Relaxed structures from a DFT study of B substituting for Si at the (111) twin boundary in MnP-type NiSi

They can include metastable forms and reference structures, such as a clean host or a free molecule. Learned potentials proposed many of the starting structures, and made any amorphous part.

A periodic cell (BNi48Si47), relaxed in r2SCAN:
96
Lattice="10.2221 0 0 0 10.034 0 0 0 11.1379" pbc="T T T"
B 0.991 0.84 0.344
Si 6.083 0.842 0.443
Si 0.964 4.139 0.487
Si 6.081 4.182 0.452
Si 6.081 7.535 0.452
Si 0.964 7.578 0.486
Ni 2.531 2.433 1.026
Ni 7.698 2.511 1.028
Ni 2.559 5.859 1.04
Ni 7.69 5.859 1.042
Ni 7.697 9.206 1.028
Ni 2.532 9.284 1.026
Ni 0.069 2.318 1.645
Ni 0.07 9.399 1.645
Ni 5.125 2.51 1.719
Ni 0.018 5.858 1.718
Ni 5.12 5.859 1.718
Ni 5.125 9.207 1.719
Si 3.533 0.842 2.326
Si 8.604 0.842 2.326
Si 3.508 4.157 2.277
Si 8.678 4.156 2.281
Si 3.508 7.56 2.278
Si 8.678 7.561 2.282
Si 1.696 2.491 3.223
Si 6.813 2.52 3.227
Si 1.695 5.858 3.229
Si 6.812 5.858 3.223
Si 1.696 9.227 3.224
Si 6.813 9.197 3.228
Ni 0.097 0.842 3.836
Ni 5.212 0.842 3.83
Ni 0.102 4.169 3.818
Ni 5.198 4.182 3.813
Ni 0.102 7.549 3.818
Ni 5.198 7.537 3.813
Ni 2.66 0.842 4.522
Ni 7.757 0.842 4.51
Ni 2.646 4.181 4.49
Ni 7.768 4.19 4.494
Ni 2.646 7.537 4.49
Ni 7.768 7.527 4.494
Si 4.252 2.517 5.099
Si 9.363 2.515 5.098
Si 4.251 5.859 5.081
Si 9.372 5.859 5.084
Si 4.252 9.201 5.1
Si 9.362 9.203 5.097
Si 0.968 0.841 6.026
Si 6.079 0.842 6.031
Si 0.976 4.182 6.021
Si 6.082 4.186 6.011
Si 0.975 7.534 6.021
Si 6.084 7.531 6.011
Ni 2.572 2.51 6.622
Ni 7.683 2.515 6.613
Ni 2.574 5.859 6.606
Ni 7.686 5.858 6.607
Ni 2.572 9.208 6.622
Ni 7.684 9.203 6.613
Ni 0.019 2.518 7.292
Ni 5.125 2.518 7.295
Ni 0.018 5.858 7.287
Ni 5.13 5.859 7.286
Ni 0.018 9.199 7.291
Ni 5.125 9.199 7.295
Si 3.507 0.842 7.911
Si 8.65 0.842 7.886
Si 3.522 4.188 7.885
Si 8.638 4.187 7.884
Si 3.522 7.53 7.885
Si 8.637 7.53 7.883
Si 1.69 2.518 8.822
Si 6.809 2.513 8.81
Si 1.697 5.859 8.809
Si 6.807 5.859 8.814
Si 1.689 9.199 8.822
Si 6.81 9.204 8.81
Ni 0.113 0.842 9.409
Ni 5.197 0.842 9.393
Ni 0.093 4.191 9.405
Ni 5.201 4.182 9.401
Ni 0.093 7.527 9.405
Ni 5.201 7.536 9.401
Ni 2.558 0.841 10.136
Ni 7.774 0.842 10.073
Ni 2.64 4.186 10.084
Ni 7.769 4.18 10.079
Ni 2.641 7.533 10.083
Ni 7.769 7.537 10.079
Si 4.226 2.497 10.667
Si 9.409 2.478 10.667
Si 4.244 5.859 10.665
Si 9.373 5.859 10.672
Si 4.228 9.221 10.667
Si 9.409 9.241 10.667

A periodic cell (BNi120Si119), relaxed in r2SCAN with the first 42 atoms held:
240
Lattice="10.3848 6.2326 0 -7.9396 6.2326 0 0 0 25.4229" pbc="T T T"
Ni 0.103 1.314 0
Ni -0.793 5.013 0
Ni 5.316 5.013 0
Ni -1.729 7.547 0
Ni 4.38 7.547 0
Ni 3.484 11.246 0
Si -4.029 7.242 1.133
Si 2.079 7.241 1.133
Si 8.188 7.241 1.133
Ni 2.18 2.553 1.3
Si -0.035 3.245 1.3
Si -2.482 4.264 1.333
Si 3.626 4.264 1.333
Ni 0.349 8.785 1.3
Ni 6.457 8.785 1.3
Si -1.867 9.478 1.3
Si 4.241 9.478 1.3
Si 1.794 10.497 1.333
Ni -4.705 5.041 1.553
Ni 1.403 5.041 1.553
Ni 7.512 5.041 1.553
Si -6.441 6.582 1.653
Si -0.333 6.581 1.653
Si 5.776 6.581 1.653
Si -6.441 6.582 23.769
Si -0.333 6.581 23.769
Si 5.776 6.581 23.769
Ni -4.705 5.041 23.87
Ni 1.403 5.041 23.87
Ni 7.512 5.041 23.87
Ni 2.18 2.553 24.123
Si -0.035 3.245 24.123
Si -2.482 4.264 24.09
Si 3.626 4.264 24.09
Ni 0.349 8.785 24.123
Ni 6.457 8.785 24.123
Si -1.867 9.478 24.123
Si 4.241 9.478 24.123
Si 1.794 10.497 24.09
Si -4.029 7.242 24.29
Si 2.079 7.241 24.29
Si 8.188 7.241 24.29
Ni -2.558 6.245 2.494
Ni 3.55 6.246 2.489
Ni 9.657 6.246 2.495
Ni -1.698 2.528 2.762
Ni -3.528 8.759 2.76
Ni 2.576 8.76 2.759
Si 2.131 2.177 3.505
Si 0.3 8.411 3.509
Si 6.41 8.411 3.508
Ni 0.418 3.697 3.684
Ni -1.413 9.928 3.688
Ni 4.696 9.928 3.678
Si -4.296 5.478 3.814
Si 1.811 5.482 3.815
Si 7.919 5.483 3.818
Si -1.83 4.498 3.904
Si 4.277 4.498 3.893
Si 2.444 10.729 3.897
Ni -6.529 6.244 4.006
Ni -0.42 6.245 4.011
Ni 5.688 6.245 4.006
Si -0.312 1.537 4.264
Si -2.142 7.767 4.264
Si 3.963 7.767 4.253
Ni -4.399 7.477 4.995
Ni 1.705 7.479 5.003
Ni 7.817 7.482 5.004
Ni 2.558 3.738 5.247
Ni -3.55 3.74 5.256
Ni 0.725 9.973 5.257
Si 0.299 3.442 5.976
Si -1.528 9.659 5.981
Si 4.569 9.666 5.965
Ni -1.412 4.965 6.205
Ni 4.698 4.962 6.181
Ni 2.863 11.196 6.187
Si -6.128 6.735 6.324
Si -0.012 6.726 6.34
Si 6.091 6.731 6.326
Si -3.672 5.731 6.404
Si 2.439 5.727 6.401
Si 8.55 5.736 6.409
Ni 3.835 7.495 6.541
Ni -0.441 1.273 6.557
Ni -2.269 7.492 6.56
Si -2.151 2.8 6.777
Si 3.961 2.791 6.753
Si 2.122 9.021 6.772
Ni 1.701 2.493 7.487
Ni -0.133 8.703 7.506
Ni 5.968 8.72 7.482
Ni -5.401 4.983 7.727
Ni 0.725 4.983 7.746
Ni 6.822 4.983 7.732
Si -1.519 4.704 8.517
Si 4.568 4.683 8.47
Si 2.728 10.933 8.475
Ni -3.256 6.213 8.719
Ni 2.85 6.204 8.711
Ni 8.956 6.234 8.725
Si 4.243 7.961 8.829
Si -0.029 1.783 8.854
Si -5.498 6.982 8.909
Si 6.712 6.981 8.921
Si -1.828 7.92 8.869
Ni 3.849 2.519 9.035
Si 0.626 6.95 8.984
Ni -2.273 2.539 9.063
Ni 1.992 8.761 9.063
Si 2.123 4.036 9.248
Si -3.988 4.057 9.213
Si 0.289 10.292 9.221
Ni 5.948 3.688 9.965
Ni 4.114 9.934 9.962
Ni -0.142 3.772 10.055
Ni -7.239 6.235 10.235
Ni 4.957 6.213 10.244
Ni -1.053 6.154 10.353
Si -3.346 5.889 11.058
Si 2.677 5.882 11.059
Si 8.861 5.877 11.063
Ni -5.1 7.434 11.17
Ni 7.125 7.422 11.173
Ni 0.977 7.372 11.282
Si 0.62 1.986 11.388
Si -1.822 2.989 11.423
Si 4.238 3.002 11.403
Ni -4.039 3.682 11.416
Si -1.221 8.196 11.382
Si 4.904 8.203 11.379
Si 2.441 9.197 11.42
Ni 0.236 9.904 11.421
Ni 1.975 3.761 11.475
B 0.425 5.266 11.497
Si -5.768 5.224 11.578
Si 6.444 5.219 11.58
Ni -1.057 1.209 12.711
Ni -1.947 4.929 12.695
Ni 4.135 4.92 12.69
Ni 3.226 7.44 12.705
Ni -2.904 7.459 12.708
Ni 2.328 11.145 12.705
Si 0.384 5.235 13.539
Si -5.751 5.221 13.843
Si 6.466 5.218 13.843
Si 0.651 1.977 14.021
Si -1.808 2.992 13.987
Si 4.306 2.994 14.009
Ni -4.026 3.674 14.003
Ni 2.096 3.688 14.002
Si -1.185 8.202 14.016
Si 4.916 8.194 14.038
Si 2.478 9.218 14.006
Ni 0.262 9.914 14.008
Ni 1.038 7.415 14.195
Ni 7.138 7.422 14.248
Ni -5.072 7.42 14.255
Si -3.334 5.875 14.353
Si 2.753 5.875 14.363
Si 8.879 5.883 14.364
Ni -1.076 6.19 15.086
Ni -7.22 6.229 15.192
Ni 4.991 6.214 15.193
Ni -0.127 3.738 15.378
Ni 5.976 3.696 15.464
Ni 4.138 9.934 15.465
Si 2.133 4.048 16.198
Si -3.972 4.057 16.206
Si 0.308 10.296 16.207
Ni -2.256 2.543 16.353
Ni 3.855 2.53 16.376
Ni 2.009 8.764 16.361
Si -5.483 6.984 16.515
Si 0.624 6.963 16.457
Si 6.735 6.987 16.509
Si -0.01 1.772 16.573
Si -1.826 7.933 16.557
Si 4.262 7.963 16.597
Ni -3.247 6.216 16.698
Ni 2.855 6.215 16.704
Ni 8.973 6.234 16.704
Si -1.507 4.705 16.903
Si 4.58 4.689 16.954
Si 2.746 10.931 16.95
Ni -5.385 4.983 17.696
Ni 0.728 4.987 17.675
Ni 6.836 4.987 17.695
Ni 1.711 2.492 17.945
Ni -0.127 8.711 17.922
Ni 5.983 8.724 17.943
Si -2.138 2.803 18.642
Si 3.97 2.795 18.663
Si 2.131 9.023 18.652
Ni -0.431 1.274 18.871
Ni -2.261 7.496 18.865
Ni 3.843 7.496 18.882
Si -3.659 5.734 19.016
Si 2.448 5.727 19.016
Si 8.561 5.739 19.017
Si -6.119 6.733 19.1
Si -0.006 6.731 19.084
Si 6.099 6.733 19.099
Ni -1.403 4.968 19.216
Ni 4.707 4.964 19.244
Ni 2.873 11.196 19.239
Si -1.523 9.662 19.447
Si 0.307 3.443 19.451
Si 4.579 9.665 19.458
Ni -3.542 3.743 20.165
Ni 2.566 3.74 20.177
Ni 0.732 9.975 20.166
Ni -4.393 7.478 20.426
Ni 1.711 7.478 20.42
Ni 7.823 7.485 20.42
Si -0.306 1.538 21.163
Si -2.137 7.769 21.161
Si 3.968 7.769 21.17
Ni -6.523 6.244 21.416
Ni -0.415 6.245 21.411
Ni 5.694 6.245 21.417
Si -1.824 4.499 21.518
Si 4.282 4.5 21.531
Si 2.449 10.731 21.527
Si -4.29 5.479 21.607
Si 1.817 5.482 21.609
Si 7.924 5.484 21.606
Ni 0.424 3.697 21.743
Ni -1.408 9.929 21.739
Ni 4.7 9.929 21.746
Si 2.136 2.177 21.917
Si 0.305 8.412 21.913
Si 6.415 8.412 21.914
Ni -1.697 2.529 22.661
Ni -3.527 8.76 22.662
Ni 2.578 8.76 22.664
Ni -2.556 6.246 22.928
Ni 3.553 6.247 22.933
Ni 9.66 6.247 22.93

A periodic cell (BNi120Si119), relaxed in r2SCAN with the first 42 atoms held:
240
Lattice="10.3848 6.2326 0 -7.9396 6.2326 0 0 0 25.4229" pbc="T T T"
Ni 0.103 1.314 0
Ni -0.793 5.013 0
Ni 5.316 5.013 0
Ni -1.729 7.547 0
Ni 4.38 7.547 0
Ni 3.484 11.246 0
Si -4.029 7.242 1.133
Si 2.079 7.241 1.133
Si 8.188 7.241 1.133
Ni 2.18 2.553 1.3
Si -0.035 3.245 1.3
Si -2.482 4.264 1.333
Si 3.626 4.264 1.333
Ni 0.349 8.785 1.3
Ni 6.457 8.785 1.3
Si -1.867 9.478 1.3
Si 4.241 9.478 1.3
Si 1.794 10.497 1.333
Ni -4.705 5.041 1.553
Ni 1.403 5.041 1.553
Ni 7.512 5.041 1.553
Si -6.441 6.582 1.653
Si -0.333 6.581 1.653
Si 5.776 6.581 1.653
Si -6.441 6.582 23.769
Si -0.333 6.581 23.769
Si 5.776 6.581 23.769
Ni -4.705 5.041 23.87
Ni 1.403 5.041 23.87
Ni 7.512 5.041 23.87
Ni 2.18 2.553 24.123
Si -0.035 3.245 24.123
Si -2.482 4.264 24.09
Si 3.626 4.264 24.09
Ni 0.349 8.785 24.123
Ni 6.457 8.785 24.123
Si -1.867 9.478 24.123
Si 4.241 9.478 24.123
Si 1.794 10.497 24.09
Si -4.029 7.242 24.29
Si 2.079 7.241 24.29
Si 8.188 7.241 24.29
Ni -2.556 6.247 2.488
Ni 3.55 6.246 2.49
Ni 9.658 6.248 2.493
Ni -1.7 2.53 2.759
Ni -3.532 8.76 2.76
Ni 2.575 8.763 2.759
Si 2.132 2.184 3.511
Si 0.298 8.409 3.508
Si 6.405 8.413 3.503
Ni 0.416 3.699 3.69
Ni -1.417 9.929 3.681
Ni 4.695 9.934 3.676
Si -4.299 5.492 3.814
Si 1.812 5.481 3.816
Si 7.918 5.481 3.811
Si -1.834 4.5 3.892
Si 4.273 4.497 3.894
Si 2.445 10.735 3.897
Ni -0.419 6.243 4.009
Ni 5.686 6.245 4.001
Ni -6.529 6.252 4.01
Si 3.963 7.771 4.25
Si -0.312 1.542 4.258
Si -2.144 7.766 4.256
Ni -4.403 7.488 5.008
Ni 1.705 7.477 5.003
Ni 7.811 7.48 4.993
Ni -3.558 3.746 5.243
Ni 0.721 9.973 5.249
Ni 2.561 3.74 5.258
Si 0.309 3.441 5.993
Si -1.541 9.657 5.968
Si 4.569 9.674 5.961
Ni -1.401 4.967 6.179
Ni 4.699 4.956 6.179
Ni 2.872 11.209 6.183
Si -0.002 6.711 6.345
Si 6.086 6.728 6.317
Si -6.133 6.776 6.344
Si -3.667 5.736 6.396
Si 2.448 5.725 6.404
Si 8.544 5.731 6.396
Ni -0.444 1.264 6.543
Ni -2.272 7.495 6.546
Ni 3.834 7.502 6.533
Si -2.151 2.8 6.749
Si 3.936 2.782 6.807
Si 2.122 9.03 6.758
Ni -0.142 8.71 7.485
Ni 5.97 8.721 7.47
Ni 1.684 2.548 7.562
Ni -5.389 4.998 7.723
Ni 6.813 4.979 7.721
Ni 0.796 4.951 7.792
Si -1.514 4.691 8.458
Si 4.519 4.689 8.466
Si 2.74 10.92 8.465
Ni -3.264 6.213 8.711
Ni 2.835 6.187 8.712
Ni 8.949 6.207 8.705
Si -0.026 1.699 8.827
Si 4.242 7.943 8.818
Si -1.899 7.975 8.824
Si -5.495 6.998 8.919
Si 0.616 6.969 8.916
Si 6.722 6.98 8.899
Ni -2.264 2.529 9.036
Ni 2.001 8.762 9.044
Ni 3.7 2.654 9.121
B 2.134 4.12 9.118
Si -3.977 4.048 9.199
Si 0.289 10.281 9.207
Ni -0.084 3.681 9.89
Ni 5.955 3.707 9.938
Ni 4.139 9.923 9.946
Ni -7.228 6.195 10.236
Ni -1.11 6.205 10.228
Ni 4.989 6.205 10.217
Si 2.774 5.864 11.014
Ni 2.145 3.664 11.118
Si -3.331 5.873 11.051
Si 8.876 5.87 11.054
Ni -5.073 7.405 11.163
Ni 1.035 7.407 11.172
Ni 7.153 7.42 11.155
Si 0.671 1.974 11.363
Si -1.765 2.985 11.371
Si 4.318 2.983 11.418
Ni -3.996 3.666 11.4
Si -1.19 8.197 11.357
Si 4.931 8.193 11.366
Si 2.48 9.204 11.405
Ni 0.264 9.9 11.411
Si 0.412 5.168 11.528
Si -5.735 5.204 11.573
Si 6.471 5.216 11.569
Ni -1.028 1.217 12.69
Ni -1.924 4.905 12.682
Ni 4.179 4.917 12.687
Ni -2.866 7.443 12.701
Ni 3.242 7.434 12.693
Ni 2.344 11.14 12.698
Si -5.74 5.212 13.838
Si 0.355 5.227 13.802
Si 6.481 5.218 13.836
Ni 2.092 3.68 13.926
Si 0.657 1.953 14.028
Si -1.794 2.978 13.989
Si 4.312 2.984 14.003
Ni -4.008 3.669 14.001
Si -1.174 8.198 14.029
Si 4.929 8.189 14.031
Si 2.489 9.208 14
Ni 0.274 9.908 14.004
Ni -5.061 7.417 14.244
Ni 1.046 7.416 14.247
Ni 7.154 7.418 14.248
Si 2.78 5.872 14.34
Si -3.325 5.873 14.351
Si 8.893 5.883 14.352
Ni -7.21 6.21 15.19
Ni -1.103 6.211 15.178
Ni 5.004 6.21 15.19
Ni -0.126 3.7 15.438
Ni 5.976 3.699 15.456
Ni 4.148 9.927 15.461
Si -3.962 4.047 16.204
Si 2.144 4.037 16.16
Si 0.311 10.283 16.207
Ni -2.252 2.529 16.37
Ni 3.863 2.525 16.377
Ni 2.023 8.763 16.37
Si -5.472 6.977 16.506
Si 0.631 6.977 16.506
Si 6.739 6.978 16.509
Si -0.003 1.731 16.584
Si -1.828 7.958 16.588
Si 4.271 7.954 16.591
Ni -3.24 6.213 16.702
Ni 2.86 6.206 16.688
Ni 8.972 6.217 16.703
Si -1.516 4.686 16.943
Si 4.582 4.685 16.949
Si 2.755 10.922 16.952
Ni -5.373 4.98 17.693
Ni 0.74 4.974 17.675
Ni 6.84 4.98 17.693
Ni 1.717 2.487 17.932
Ni -0.115 8.715 17.947
Ni 5.989 8.717 17.945
Si -2.136 2.791 18.658
Si 3.974 2.79 18.664
Si 2.142 9.025 18.661
Ni -0.426 1.263 18.875
Ni -2.257 7.493 18.877
Ni 3.847 7.492 18.877
Si -3.652 5.728 19.02
Si 2.455 5.724 19.011
Si 8.564 5.729 19.02
Si -6.111 6.731 19.096
Si -0.001 6.721 19.093
Si 6.103 6.727 19.1
Ni -1.395 4.959 19.236
Ni 4.71 4.96 19.239
Ni 2.881 11.195 19.241
Si 0.314 3.432 19.45
Si -1.52 9.664 19.458
Si 4.586 9.663 19.457
Ni -3.54 3.738 20.172
Ni 2.569 3.737 20.171
Ni 0.738 9.971 20.174
Ni -4.389 7.476 20.427
Ni 1.717 7.474 20.422
Ni 7.826 7.477 20.425
Si -0.303 1.536 21.166
Si -2.134 7.767 21.169
Si 3.972 7.766 21.169
Ni -6.519 6.243 21.416
Ni -0.411 6.241 21.415
Ni 5.697 6.241 21.418
Si -1.824 4.497 21.528
Si 4.285 4.497 21.529
Si 2.453 10.731 21.53
Si -4.289 5.477 21.609
Si 1.82 5.477 21.607
Si 7.928 5.479 21.609
Ni 0.426 3.694 21.742
Ni -1.404 9.926 21.747
Ni 4.702 9.926 21.746
Si 2.139 2.176 21.916
Si 0.309 8.406 21.916
Si 6.416 8.408 21.917
Ni -1.695 2.526 22.663
Ni -3.527 8.759 22.663
Ni 2.58 8.759 22.663
Ni -2.555 6.246 22.932
Ni 3.552 6.245 22.931
Ni 9.662 6.247 22.931

A periodic cell (BNi120Si119), relaxed in r2SCAN with the first 42 atoms held:
240
Lattice="10.3848 6.2326 0 -7.9396 6.2326 0 0 0 25.4229" pbc="T T T"
Ni 0.103 1.314 0
Ni -0.793 5.013 0
Ni 5.316 5.013 0
Ni -1.729 7.547 0
Ni 4.38 7.547 0
Ni 3.484 11.246 0
Si -4.029 7.242 1.133
Si 2.079 7.241 1.133
Si 8.188 7.241 1.133
Ni 2.18 2.553 1.3
Si -0.035 3.245 1.3
Si -2.482 4.264 1.333
Si 3.626 4.264 1.333
Ni 0.349 8.785 1.3
Ni 6.457 8.785 1.3
Si -1.867 9.478 1.3
Si 4.241 9.478 1.3
Si 1.794 10.497 1.333
Ni -4.705 5.041 1.553
Ni 1.403 5.041 1.553
Ni 7.512 5.041 1.553
Si -6.441 6.582 1.653
Si -0.333 6.581 1.653
Si 5.776 6.581 1.653
Si -6.441 6.582 23.769
Si -0.333 6.581 23.769
Si 5.776 6.581 23.769
Ni -4.705 5.041 23.87
Ni 1.403 5.041 23.87
Ni 7.512 5.041 23.87
Ni 2.18 2.553 24.123
Si -0.035 3.245 24.123
Si -2.482 4.264 24.09
Si 3.626 4.264 24.09
Ni 0.349 8.785 24.123
Ni 6.457 8.785 24.123
Si -1.867 9.478 24.123
Si 4.241 9.478 24.123
Si 1.794 10.497 24.09
Si -4.029 7.242 24.29
Si 2.079 7.241 24.29
Si 8.188 7.241 24.29
Ni -2.561 6.243 2.492
Ni 3.546 6.242 2.495
Ni 9.657 6.243 2.494
Ni -1.7 2.524 2.761
Ni -3.534 8.758 2.758
Ni 2.575 8.758 2.761
Si 2.127 2.174 3.507
Si 0.299 8.404 3.507
Si 6.404 8.403 3.505
Ni 0.413 3.69 3.687
Ni -1.416 9.922 3.676
Ni 4.691 9.922 3.682
Si -4.301 5.475 3.814
Si 1.807 5.475 3.817
Si 7.916 5.475 3.815
Si -1.837 4.493 3.895
Si 4.27 4.49 3.9
Si 2.442 10.727 3.901
Ni -6.533 6.24 4.009
Ni -0.424 6.238 4.007
Ni 5.682 6.237 4.005
Si -0.318 1.528 4.265
Si -2.149 7.762 4.254
Si 3.96 7.762 4.259
Ni -4.41 7.47 4.999
Ni 1.703 7.471 5.004
Ni 7.807 7.471 5.002
Ni -3.558 3.728 5.247
Ni 2.547 3.731 5.256
Ni 0.721 9.966 5.251
Si 0.292 3.418 5.979
Si -1.543 9.657 5.963
Si 4.564 9.661 5.971
Ni -1.417 4.95 6.184
Ni 4.685 4.95 6.189
Ni 2.855 11.192 6.198
Si -6.131 6.722 6.334
Si -0.023 6.715 6.326
Si 6.078 6.719 6.324
Si -3.677 5.717 6.401
Si 2.432 5.719 6.414
Si 8.536 5.723 6.404
Ni -2.282 7.485 6.542
Ni -0.447 1.255 6.56
Ni 3.825 7.487 6.551
Si -2.163 2.78 6.766
Si 3.945 2.776 6.766
Si 2.12 9.024 6.77
Ni 1.685 2.465 7.5
Ni -0.141 8.709 7.476
Ni 5.957 8.703 7.486
Ni -5.404 4.974 7.734
Ni 0.712 4.964 7.74
Ni 6.808 4.969 7.729
Si -1.544 4.67 8.472
Si 4.55 4.671 8.478
Si 2.739 10.944 8.503
Ni -3.275 6.201 8.711
Ni 2.825 6.184 8.745
Ni 8.944 6.207 8.71
Si -1.865 7.946 8.825
Si 4.24 7.931 8.84
Si -0.015 1.708 8.888
Si 0.599 6.968 8.911
Si 6.705 6.958 8.928
Si -5.52 6.949 8.964
Ni -2.286 2.512 9.05
Ni 3.822 2.499 9.055
Ni 1.997 8.755 9.056
Si -3.986 4.043 9.21
Si 2.11 4.012 9.247
Si 0.284 10.274 9.208
Ni -0.151 3.667 9.968
Ni 5.935 3.679 9.966
Ni 4.128 9.917 9.957
Ni -1.144 6.195 10.229
Ni 4.962 6.185 10.259
Ni -7.284 6.288 10.346
B 0.526 2.008 11.145
Si 2.729 5.787 11.096
Si 8.847 5.826 11.051
Si -3.377 5.891 11.064
Ni 1.031 7.381 11.164
Ni 7.147 7.395 11.184
Ni -5.172 7.409 11.253
Si -1.749 2.921 11.419
Si 4.242 2.968 11.417
Ni -3.993 3.655 11.409
Si -1.202 8.177 11.37
Si 4.932 8.186 11.376
Si 2.474 9.175 11.417
Ni 0.254 9.869 11.406
Ni 1.928 3.549 11.455
Si -5.762 5.173 11.584
Si 0.309 5.204 11.596
Si 6.457 5.188 11.589
Ni -0.887 1.172 12.604
Ni -1.924 4.881 12.669
Ni 4.178 4.894 12.711
Ni -2.868 7.444 12.71
Ni 3.258 7.412 12.708
Ni 2.368 11.117 12.696
Si 1.15 1.884 13.169
Si -5.681 5.203 13.852
Si 0.375 5.168 13.862
Si 6.517 5.221 13.853
Si -1.646 2.93 13.985
Si 4.364 2.989 14.037
Ni -3.93 3.646 14.003
Ni 2.14 3.687 14.034
Si -1.158 8.205 14.033
Si 4.973 8.182 14.027
Si 2.514 9.192 14.008
Ni 0.305 9.906 14.006
Ni 1.062 7.401 14.247
Ni 7.208 7.423 14.22
Si -3.261 5.844 14.349
Si 8.924 5.891 14.323
Ni -4.977 7.393 14.283
Si 2.801 5.875 14.384
Ni -7.213 6.295 15.073
Ni -1.079 6.235 15.198
Ni 5.029 6.206 15.196
Ni -0.118 3.742 15.518
Ni 6.014 3.712 15.481
Ni 4.186 9.914 15.451
Si 2.137 4.049 16.22
Si -3.943 4.055 16.201
Si 0.35 10.304 16.205
Ni -2.223 2.542 16.348
Ni 3.866 2.535 16.381
Ni 2.048 8.773 16.369
Si 0.034 1.753 16.546
Si -5.509 6.991 16.494
Si 0.654 6.986 16.515
Si 6.77 6.994 16.495
Si -1.819 7.966 16.593
Si 4.299 7.951 16.593
Ni -3.25 6.231 16.69
Ni 2.879 6.219 16.724
Ni 9.01 6.241 16.679
Si 2.8 10.97 16.894
Si -1.512 4.716 16.956
Si 4.597 4.689 16.959
Ni -5.362 4.988 17.686
Ni 0.75 5.001 17.721
Ni 6.859 4.993 17.685
Ni -0.102 8.734 17.941
Ni 6.01 8.729 17.942
Ni 1.725 2.495 17.958
Si -2.121 2.8 18.649
Si 3.979 2.803 18.667
Si 2.157 9.041 18.652
Ni -0.413 1.275 18.863
Ni -2.254 7.504 18.875
Ni 3.862 7.505 18.882
Si -3.645 5.738 19.015
Si 2.465 5.745 19.038
Si 8.577 5.748 19.004
Si -6.101 6.733 19.089
Si 0.003 6.745 19.108
Si 6.117 6.735 19.092
Ni -1.391 4.973 19.244
Ni 4.722 4.971 19.246
Ni 2.888 11.206 19.218
Si 0.313 3.439 19.462
Si -1.511 9.674 19.453
Si 4.596 9.674 19.452
Ni -3.529 3.746 20.169
Ni 2.574 3.749 20.181
Ni 0.747 9.986 20.162
Ni -4.388 7.484 20.424
Ni 1.727 7.494 20.431
Ni 7.833 7.486 20.422
Si -0.301 1.54 21.164
Si -2.132 7.774 21.167
Si 3.981 7.778 21.171
Ni -6.517 6.248 21.411
Ni 5.701 6.249 21.415
Ni -0.409 6.25 21.421
Si -1.819 4.503 21.531
Si 4.288 4.505 21.535
Si 2.459 10.736 21.521
Si -4.285 5.485 21.607
Si 1.821 5.488 21.613
Si 7.933 5.486 21.604
Ni 0.429 3.699 21.75
Ni -1.402 9.935 21.742
Ni 4.708 9.934 21.744
Si 2.141 2.18 21.916
Si 0.311 8.42 21.915
Si 6.421 8.415 21.914
Ni -1.694 2.529 22.662
Ni -3.526 8.762 22.663
Ni 2.583 8.764 22.664
Ni -2.554 6.25 22.932
Ni 9.664 6.249 22.931
Ni 3.557 6.251 22.935
